Relaxed structures from a DFT study of an interstitial O2 molecule in amorphous In-Ga-Zn oxide (In:Ga:Zn = 1:2:1)

They can include metastable forms and reference structures, such as a clean host or a free molecule. Learned potentials proposed many of the starting structures, and made any amorphous part.

A periodic cell (Ga36In18O101Zn18, charge -2), relaxed in HSE06:
173
Lattice="13.0226 0 0 0 13.0226 0 0 0 13.0226" pbc="T T T"
O 0.907 12.144 0.233
O 11.018 12.901 0.16
Zn 7.101 1.573 0.262
O 7.334 6.201 0.435
O 2.152 6.5 0.43
O 6.458 9.158 0.445
Ga 5.946 7.386 0.587
O 4.113 11.127 0.712
O 10.928 2.831 0.932
O 7.332 3.52 0.908
Zn 9.024 6.851 0.904
Ga 10.884 9.047 0.952
Zn 2.257 10.949 0.965
O 6.044 13.018 1.056
O 1.5 9.262 1.281
O 8.656 1.194 1.581
O 11.954 7.609 1.591
In 12.355 12.113 1.599
O 4.532 2.421 1.677
O 9.978 5.329 1.734
O 9.305 8.547 1.824
In 5.947 10.838 1.762
In 5.57 4.436 1.954
O 11.746 10.255 2.025
In 9.115 3.19 2.089
In 1.684 5.626 2.219
O 5.349 6.628 2.162
O 8.044 11.343 2.262
Zn 12.441 2.896 2.357
Ga 11.559 6.041 2.415
O 12.862 4.78 2.452
O 1.339 2.211 2.64
Zn 0.23 8.68 2.64
Zn 5.089 0.682 2.655
O 3.275 4.529 2.725
Ga 8.226 0.05 2.896
Ga 3.1 2.727 2.876
O 12.204 0.784 2.959
Ga 8.432 9.663 2.984
O 6.675 9.193 3.148
O 0.973 11.872 3.097
O 1.207 7.14 3.462
O 5.139 11.729 3.546
Ga 1.028 0.677 3.601
O 10.737 3.024 3.617
Ga 5.544 7.829 3.573
O 6.792 0.792 3.841
O 3.532 1.191 3.825
O 8.14 3.867 3.846
O 3.999 8.782 3.79
O 5.372 3.734 3.926
O 9.614 0.046 4.171
O 11.155 6.392 4.247
Ga 10.961 1.308 4.273
Zn 3.721 10.653 4.341
O 12.557 9.137 4.537
O 9.472 9.753 4.482
Ga 0.302 10.832 4.533
In 9.739 4.791 4.747
Zn 10.773 8.373 4.653
O 5.885 6.627 4.883
In 2.531 7.818 4.874
In 6.814 2.679 5.007
Ga 4.893 5.086 5.084
O 1.939 10.2 5.121
Ga 5.969 12.447 5.105
O 1.25 0.698 5.408
Zn 12.813 5.948 5.411
O 3.223 5.644 5.512
In 9.691 11.516 5.541
O 0.589 4.176 5.556
O 12.098 11.674 5.605
O 7.465 11.631 5.807
In 3.318 0.868 5.888
O 11.675 1.314 5.939
O 8.918 6.288 5.991
O 4.024 11.889 5.97
O 5.604 0.986 6.163
O 1.017 7.24 6.202
O 10.33 3.684 6.322
Zn 12.209 3.141 6.386
Ga 2.207 4.319 6.365
Zn 7.046 6.187 6.432
O 5.961 4.395 6.481
Ga 12.879 0.026 6.646
O 7.986 2.096 6.618
O 3.285 2.834 6.615
O 3.49 8.619 6.636
Zn 12.813 8.722 6.62
O 10.827 8.606 6.879
In 2.615 10.627 7.128
O 11.761 5.997 7.158
Ga 10.164 6.813 7.247
Ga 6.875 0.985 7.613
Ga 9.368 2.893 7.592
O 6.488 7.62 7.57
Zn 7.14 10.88 7.593
O 10.112 11.481 7.575
O 1.377 12.356 7.573
Zn 4.847 3.349 7.739
Ga 4.951 8.504 7.73
In 2.126 7.271 7.971
O 1.045 9.335 7.975
O 2.062 5.099 8.067
O 5.327 10.277 8.111
O 8.292 9.472 8.21
Ga 10.079 9.721 8.221
O 12.331 3.307 8.285
O 12.177 0.302 8.482
O 7.312 12.551 8.575
O 9.438 1.428 8.735
O 5.966 2.062 8.741
O 9.237 6.933 8.817
Ga 10.391 12.905 8.789
In 12.676 5.238 8.908
O 9.141 4.005 9.034
O 3.865 7.762 9.017
Ga 7.642 7.903 9.049
O 2.865 11.058 9.241
O 0.641 7 9.417
Ga 1.292 12.117 9.398
O 4.081 3.537 9.597
In 12.773 2.001 9.743
Ga 4.596 10.839 9.727
Ga 2.583 4.543 9.796
O 10.899 9.316 9.828
O 6.718 6.539 9.962
Ga 9.358 5.493 10.097
In 0.734 8.963 10.08
O 0.931 3.844 10.312
O 11.202 5.845 10.305
O 1.215 0.625 10.448
Ga 5.537 2.725 10.385
O 0.301 10.947 10.398
O 10.152 12.123 10.419
Zn 7.058 12.713 10.456
In 9.002 2.542 10.586
O 5.12 12.339 10.595
O 3.082 5.969 10.795
Ga 3.963 7.846 10.842
O 8.04 8.782 10.799
O 5.184 9.422 10.78
O 7.717 6.074 10.879
Zn 11.566 10.982 10.948
O 11.064 2.085 11.002
O 7.072 3.456 10.959
Ga 9.783 8.85 11.236
O 2.433 8.777 11.376
O 8.159 0.91 11.666
Ga 6.738 9.678 11.73
O 9.262 4.403 11.822
Ga 11.919 6.71 11.774
O 12.928 8.213 11.942
O 7.42 11.361 11.906
O 5.274 1.796 11.961
Ga 1.35 0.624 12.322
Zn 0.736 3.898 12.276
Ga 7.318 4.695 12.311
In 9.252 12.195 12.345
O 4.623 7.17 12.415
O 10.288 7.507 12.415
Ga 3.54 5.565 12.527
O 10.358 10.181 12.465
In 4.643 12.76 12.537
Ga 11.428 1.598 12.717
O 0.207 1.994 12.725
O 12.462 5.255 12.722
O 2.591 3.89 12.756
O 3.018 0.987 12.867
O 5.067 4.505 12.917
Ga 1.557 8.143 12.881
Ga 3.951 2.682 12.954
Zn 10.744 4.5 12.979
